Relaxed structures: amorphous Fe55P19Co18B8

A learned potential made each cell by melting and quenching, and DFT then relaxed it at 0 K.

A cell of the glass, with its volume free (B8Co18Fe54P18), relaxed in r2SCAN:
98
Lattice="10.2974 0 0 0 10.2974 0 0 0 10.2974" pbc="T T T"
Fe 6.631 6.546 0.144
Fe 1.96 9.621 0.14
Fe 9.62 1.896 0.243
Fe 5.689 0.359 0.263
Fe 1.793 1.867 0.295
P 2.581 7.526 0.364
Fe 7.038 2.509 0.54
P 3.632 0.45 0.844
Co 4.498 2.613 0.946
Fe 4.324 6.135 0.946
Fe 8.765 7.886 0.933
Fe 7.947 0.006 1.093
Fe 0.998 3.962 1.055
Fe 8.91 3.95 1.172
B 3.081 4.038 1.281
Fe 6.212 4.498 1.499
Co 0.071 0.106 1.727
P 10.208 5.908 1.716
Fe 0.867 7.917 1.778
Fe 5.817 8.378 1.797
B 6.429 1.172 1.953
B 0.461 2.153 2.145
Fe 2.264 5.755 2.195
Fe 3.361 8.654 2.173
Co 8.049 5.991 2.353
B 5.964 6.381 2.363
Co 8.638 1.833 2.526
Fe 2.141 0.634 2.554
Co 4.677 0.514 2.742
P 8.885 9.2 2.866
Fe 2.243 3.075 2.994
Fe 4.276 4.49 2.978
Co 6.14 2.625 3.21
P 7.894 3.902 3.271
Fe 7.026 0.127 3.528
Fe 10.238 3.944 3.518
Co 4.427 6.969 3.688
P 2.132 7.401 3.769
P 5.217 9.049 3.902
Fe 0.696 9.26 3.918
Fe 6.276 5.185 4.02
Fe 9.613 7.056 3.973
Fe 7.164 7.692 4.003
P 3.303 1.429 4.268
Fe 0.358 1.451 4.265
Co 2.571 5.348 4.668
Fe 3.036 9.327 4.731
Co 8.347 2.377 4.831
P 6.331 1.578 5.083
Fe 4.309 3.259 5.088
B 4.566 5.403 5.063
Fe 8.695 9.759 5.058
Fe 8.331 5.238 5.29
P 0.388 5.185 5.445
Fe 1.801 3.163 5.495
Fe 1.064 7.359 5.721
Fe 6.377 9.305 5.894
Fe 6.188 6.551 5.98
B 9.422 1.105 6.122
Fe 3.598 7.171 6.172
Co 8.542 7.488 6.201
Co 2.714 0.909 6.309
Fe 0.596 9.757 6.34
B 0.766 1.597 6.426
Fe 9.701 3.307 6.619
Fe 6.658 3.786 6.596
Co 5.076 1.385 6.704
Co 7.579 1.503 6.982
Co 4.298 4.952 6.98
P 4.359 9.64 6.968
Fe 1.905 4.883 7.243
P 3.803 2.916 7.485
Co 9.961 5.836 7.513
Fe 8.562 9.636 7.478
Fe 2.506 8.91 7.693
P 1.478 7.039 7.864
Co 1.749 2.449 7.974
Co 7.582 5.557 8.027
Fe 6.863 7.918 8.033
Fe 9.836 1.337 8.161
P 5.384 6.383 8.196
Fe 6.126 10.108 8.275
P 1.439 0.312 8.53
P 9.04 7.587 8.576
Fe 8.155 3.298 8.725
Fe 5.772 2.207 8.795
Co 3.628 0.829 8.864
Fe 3.345 6.362 8.916
Fe 0.208 3.8 9.042
P 7.866 0.976 9.258
Fe 5.428 4.438 9.383
Fe 2.971 3.993 9.527
Fe 4.407 8.57 9.524
Fe 9.854 9.67 9.735
Fe 1.166 5.947 9.835
Fe 9.074 5.774 9.98
B 7.374 4.606 10.081
P 6.851 8.774 10.098

A cell of the glass, with its volume free (B8Co18Fe56P20), relaxed in r2SCAN:
102
Lattice="10.4253 0 0 0 10.4253 0 0 0 10.4253" pbc="T T T"
P 9.985 0.011 0.103
P 6.502 5.007 0.105
Fe 5.318 1.238 0.164
Co 3.276 10.359 0.189
Fe 7.222 2.783 0.339
Fe 10.18 6.595 0.32
Fe 7.767 0.097 0.353
Co 1.101 8.842 0.401
Fe 10.018 2.669 0.916
Fe 3.72 5.3 0.862
Fe 5.698 7.012 1.339
P 9.255 4.803 1.502
P 7.201 8.742 1.503
Fe 5.064 3.578 1.737
Co 2.811 2.506 1.826
Fe 1.279 4.527 1.806
Fe 1.142 0.4 1.886
P 8.306 1.567 1.929
Fe 2.016 6.961 1.924
Fe 8.443 6.977 1.94
P 2.861 9.061 1.902
Fe 5.159 9.525 2.002
B 0.036 7.754 2.08
Fe 9.368 9.477 2.059
P 5.133 1.275 2.356
B 0.866 2.512 2.433
Fe 6.989 4.99 2.432
B 3.192 4.33 2.868
Fe 4.633 5.842 3.101
Co 6.764 2.513 3.157
Fe 9.459 3.325 3.315
Fe 0.018 6.027 3.268
Fe 7.325 10.361 3.275
Fe 3.331 0.229 3.642
Fe 6.624 7.671 3.625
Co 3.803 8.029 3.69
Fe 1.193 8.819 3.738
B 5.664 4.106 3.804
Fe 4.166 2.561 3.925
Co 1.271 1.292 3.966
Fe 1.549 3.701 4.09
P 8.207 5.954 4.076
Fe 2.354 6.1 4.056
Fe 9.206 8.132 4.069
P 5.392 9.474 4.33
Fe 9.613 0.02 4.488
P 7.931 1.778 4.746
Fe 5.99 5.764 5.074
Fe 3.785 4.455 5.153
Fe 5.567 1.058 5.354
Fe 9.831 4.826 5.398
P 0.473 6.934 5.385
Fe 10.091 2.188 5.492
Co 6.282 3.326 5.557
Fe 7.549 9.416 5.721
Fe 2.744 1.822 5.787
Co 2.365 7.933 5.9
Co 5.3 7.972 5.892
Fe 3.702 9.953 5.947
Co 1.314 10.315 5.972
B 4.49 2.833 6.115
Fe 7.821 7.044 6.125
P 1.184 3.6 6.359
P 3.908 6.356 6.388
Co 1.836 5.595 6.479
P 7.713 4.647 6.616
Co 10.005 8.511 6.558
P 9.649 0.306 6.875
Fe 7.659 1.394 6.902
Fe 5.242 4.588 7.444
B 2.15 9.149 7.442
Co 9.469 3.488 7.508
Fe 9.603 6.167 7.549
Fe 5.711 10.067 7.485
Fe 0.917 1.852 7.743
Fe 3.067 3.375 7.681
Fe 5.078 1.891 7.787
P 6.455 7.886 7.853
Fe 4.021 8.22 8.011
Co 2.921 0.473 8.087
Co 7.12 3.231 8.332
Fe 8.119 9.499 8.311
Co 7.26 5.757 8.428
Fe 0.835 4.814 8.529
Fe 3.319 5.71 8.544
Fe 1.474 7.428 8.464
Fe 0.482 9.89 8.51
P 9.787 8.008 8.934
P 6.861 1.002 9.009
Fe 9.137 1.55 9.022
B 2.408 9.226 9.195
B 0.166 3.037 9.379
Fe 5.297 6.547 9.417
P 3.501 1.962 9.603
Co 4.835 3.769 9.683
Fe 8.928 4.382 9.67
Fe 5.667 9.168 9.927
Fe 7.773 7.547 9.956
Fe 1.311 1.349 10.074
Fe 2.136 3.668 10.057
P 1.864 6.032 10.267
Co 3.524 7.86 10.403

A cell of the glass, with its volume free (B8Co18Fe54P18), relaxed in r2SCAN:
98
Lattice="10.2668 0 0 0 10.2668 0 0 0 10.2668" pbc="T T T"
P 0.668 2.757 0.027
P 4.039 10.059 0.147
Fe 4.831 2.046 0.16
P 0.153 6.018 0.422
Fe 9.937 8.337 0.374
Co 2.197 8.983 0.581
Fe 0.408 0.601 0.815
B 7.926 3.4 0.99
Fe 4.672 4.892 1.01
Fe 6.956 1.469 1.073
P 3.132 3.254 1.109
P 7.203 9.063 1.278
B 6.201 3.427 1.479
Co 9.727 4.245 1.483
Fe 7.317 5.318 1.501
Fe 5.819 7.198 1.692
Fe 2.966 0.867 1.861
Fe 9.155 1.936 2.029
P 3.49 7.102 2.03
Fe 1.262 7.03 2.112
Co 5.195 9.924 2.095
Fe 1.354 2.578 2.182
P 0.796 9.202 2.294
Fe 8.945 7.32 2.386
Fe 8.935 9.856 2.488
Co 2.206 4.835 2.575
Fe 4.69 2.797 2.808
B 5.818 4.588 2.761
Co 2.764 8.972 3.138
Fe 7.516 3.364 3.169
P 8.732 5.261 3.322
Fe 6.573 1.127 3.53
Co 4.264 5.61 3.492
Fe 6.974 8.779 3.546
Fe 1.078 0.785 3.822
Fe 0.005 3.444 3.893
Fe 6.646 6.213 3.869
Fe 3.832 0.906 4.018
Fe 0.51 5.823 4.04
Fe 4.692 7.926 4.058
Co 8.967 1.411 4.424
Fe 0.591 8.348 4.537
B 4.07 2.797 4.847
P 8.897 9.526 4.78
Fe 5.684 4.073 4.854
Fe 8.623 7.183 4.916
Fe 2.585 4.54 5.038
Co 2.537 6.965 4.995
P 5.496 9.902 5.008
P 7.309 2.553 5.357
Co 8.294 4.684 5.414
B 0.253 2.112 5.482
Fe 2.889 9.627 5.509
Fe 2.372 2.017 5.785
Co 6.505 7.911 5.847
B 6.731 5.884 5.912
Co 5.384 1.688 5.971
Co 4.718 5.935 5.998
Fe 0.217 0.232 6.199
Fe 0.519 3.978 6.16
Fe 7.586 0.285 6.326
Fe 0.198 6.302 6.356
P 3.979 7.906 6.571
Fe 8.908 2.489 6.811
Fe 4.122 3.664 6.787
Fe 1.5 8.233 6.934
Fe 9.198 8.567 6.995
B 2.14 3.712 7.239
Co 5.354 9.715 7.165
Fe 6.612 4.129 7.323
P 2.119 0.328 7.416
Co 7.973 6.507 7.379
P 9.062 4.604 7.538
Fe 2.475 5.796 7.519
Fe 0.889 2.122 7.984
P 7.135 8.849 7.991
P 9.145 0.693 8.067
Fe 4.135 1.286 8.079
Fe 5.562 7.263 8.073
Fe 6.717 1.486 8.436
B 5.119 3.057 8.484
Fe 3.38 9.096 8.482
Co 4.65 5.128 8.635
Fe 10.091 6.963 8.63
Fe 0.671 4.448 8.771
Co 0.589 9.661 8.792
Fe 3.047 3.43 9.078
P 1.901 7.64 9.171
Fe 8.799 2.595 9.509
Fe 8.472 5.169 9.632
Fe 2.307 1.107 9.707
Fe 6.513 3.747 9.766
Co 7.645 7.715 9.801
Co 6.005 9.723 9.769
P 6.256 6.037 9.858
Fe 8.513 0.016 10.103
Fe 4.175 7.35 10.096
Fe 2.469 5.61 10.218

A cell of the glass, with its volume free (B8Co18Fe56P20), relaxed in r2SCAN:
102
Lattice="10.4108 0 0 0 10.4108 0 0 0 10.4108" pbc="T T T"
Co 0.774 0.122 0.113
B 7.804 5.429 0.384
Fe 9.132 3.793 0.505
P 2.492 1.418 0.625
P 9.592 1.508 0.592
Fe 3.293 3.763 0.562
Fe 7.472 1.682 0.728
Co 6.201 3.956 0.65
Fe 3.149 7.649 0.745
P 7.18 8.762 0.78
Fe 4.836 1.602 0.949
Fe 6.245 6.678 0.926
Co 8.821 7.23 0.877
B 2.444 5.644 1.039
Fe 0.274 5.696 1.19
Fe 0.866 2.792 1.31
Fe 8.944 9.886 1.301
Co 0.57 8.352 1.43
Fe 5.064 9.081 1.528
Co 2.526 9.907 1.788
Fe 8.055 5.085 2.389
P 7.004 2.828 2.538
P 4.335 3.669 2.483
Fe 6.625 0.195 2.645
Fe 0.343 0.403 2.57
Co 2.902 1.971 2.64
Fe 4.189 5.964 2.676
Co 1.819 6.727 2.731
Co 9.084 2.39 2.754
Co 2.179 4.383 2.756
P 10.28 4.309 2.854
P 3.413 8.233 2.92
Fe 7.698 8.198 2.961
B 9.675 8.847 2.985
P 6.307 6.363 3.17
Fe 9.822 6.703 3.319
Fe 4.178 10.37 3.478
Fe 5.197 2.012 3.614
Co 8.727 0.04 3.809
P 2.044 0.467 4.027
Fe 0.892 2.601 3.996
Fe 1.104 8.737 3.953
Fe 5.456 8.298 4.125
Fe 6.113 4.277 4.174
B 7.192 9.443 4.61
P 3.186 5.175 4.656
Fe 8.777 4.075 4.755
P 9.448 1.782 4.94
Fe 7.224 1.866 4.866
Fe 0.998 5.121 4.908
Co 2.922 7.363 4.852
Fe 7.692 6.327 4.967
Co 9.211 8.508 5.075
Fe 2.982 2.209 5.155
Fe 5.188 6.109 5.431
Fe 5.486 0.063 5.479
P 9.881 6.473 5.647
Fe 0.487 0.281 5.728
P 5.233 2.383 5.818
Co 2.848 9.859 5.936
P 4.337 8.279 6.209
Fe 8.161 0.013 6.32
Fe 0.47 3.205 6.348
Fe 6.674 8.457 6.393
Fe 1.104 8.08 6.531
Fe 3.906 4.039 6.57
Fe 6.48 4.099 6.678
Fe 2.867 6.182 6.917
Fe 8.682 2.38 7.032
Fe 8.716 5.014 6.99
P 1.919 1.654 7.123
P 6.936 6.354 7.105
Co 4.032 1.278 7.248
Fe 8.897 7.572 7.404
P 9.947 9.598 7.467
Fe 0.632 5.754 7.568
Fe 6.491 1.443 7.655
Co 5.022 6.948 7.835
Fe 4.973 9.598 7.989
B 7.054 9.827 7.951
Fe 1.625 10.14 8.295
Fe 2.925 8.142 8.428
P 9.845 3.883 8.466
P 2.836 4.559 8.613
Fe 0.302 1.879 8.841
Fe 4.946 3.502 8.872
Fe 8.679 0.406 8.975
Fe 7.646 3.356 9.029
Fe 7.125 8.017 9.032
B 4.784 1.257 9.071
Co 2.824 2.226 9.102
Fe 6.568 5.453 9.113
Co 9.243 5.857 9.382
Fe 10.053 8.381 9.52
B 6.164 2.094 9.744
Fe 1.455 6.702 9.71
Co 1.077 4.25 9.797
P 4.915 7.999 9.776
Fe 6.291 10.364 9.904
Fe 4.185 5.776 10.012
Fe 3.594 10.073 9.964
B 1.743 8.81 10.134
